Relaxed surfaces of Rh2GeSb (P21/c)

Miller indices refer to the conventional cell with roughly a = 7.2 Å, b = 5.8 Å, c = 7.3 Å, beta = 119.4°. A slab's termination, or an adsorbate's site, needn't be the most stable one. Unless it was free, the lattice is the bulk crystal's, which may come from another functional.

A (100) slab with OH added as an adsorbate (Ge8HORh16Sb8), relaxed in RPBE with the first 22 atoms held:
34
Lattice="5.7981 0 0 0 7.5034 0 0 0 26.1916" pbc="T T F"
Sb 4.705 1.194 6.012
Sb 3.992 4.945 6.012
Rh 0.032 3.387 7.209
Rh 2.867 7.139 7.209
Rh 2.96 2.779 7.385
Rh 5.737 6.53 7.385
Ge 1.107 1.212 7.934
Ge 1.792 4.964 7.934
Ge 4.628 2.777 9.212
Ge 4.069 6.529 9.212
Rh 2.885 1.14 9.966
Rh 0.014 4.892 9.966
Rh 5.768 0.681 10.175
Rh 2.929 4.433 10.175
Sb 1.195 2.781 11.33
Sb 1.704 6.533 11.33
Sb 4.094 0.971 12.362
Sb 4.603 4.722 12.362
Rh 2.869 3.071 13.516
Rh 0.03 6.823 13.516
Rh 5.784 2.611 13.725
Rh 2.913 6.363 13.725
Ge 1.733 0.962 14.475
Ge 1.179 4.726 14.495
Ge 4.064 2.579 15.723
Ge 4.696 6.328 15.759
Rh 0.062 0.982 16.309
Rh 2.845 4.769 16.333
Rh 2.935 0.403 16.51
Rh 5.759 4.185 16.525
Sb 1.806 2.597 17.558
Sb 1.094 6.354 17.74
O 1.949 2.693 19.567
H 2.097 1.801 19.928

A (100) slab with OH added as an adsorbate (Ge8HORh16Sb8), relaxed in RPBE with the first 22 atoms held:
34
Lattice="5.7981 0 0 0 7.5034 0 0 0 26.1916" pbc="T T F"
Sb 4.705 1.194 6.012
Sb 3.992 4.945 6.012
Rh 0.032 3.387 7.209
Rh 2.867 7.139 7.209
Rh 2.96 2.779 7.385
Rh 5.737 6.53 7.385
Ge 1.107 1.212 7.934
Ge 1.792 4.964 7.934
Ge 4.628 2.777 9.212
Ge 4.069 6.529 9.212
Rh 2.885 1.14 9.966
Rh 0.014 4.892 9.966
Rh 5.768 0.681 10.175
Rh 2.929 4.433 10.175
Sb 1.195 2.781 11.33
Sb 1.704 6.533 11.33
Sb 4.094 0.971 12.362
Sb 4.603 4.722 12.362
Rh 2.869 3.071 13.516
Rh 0.03 6.823 13.516
Rh 5.784 2.611 13.725
Rh 2.913 6.363 13.725
Ge 1.185 4.723 14.465
Ge 1.742 0.964 14.561
Ge 3.98 2.596 15.714
Ge 4.686 6.287 15.689
Rh 5.78 0.993 16.345
Rh 2.834 4.751 16.296
Rh 5.759 4.152 16.466
Rh 2.963 0.394 16.603
Sb 1.774 2.638 17.717
Sb 1.154 6.27 17.731
O 4.573 0.5 18.182
H 4.477 1.334 18.677
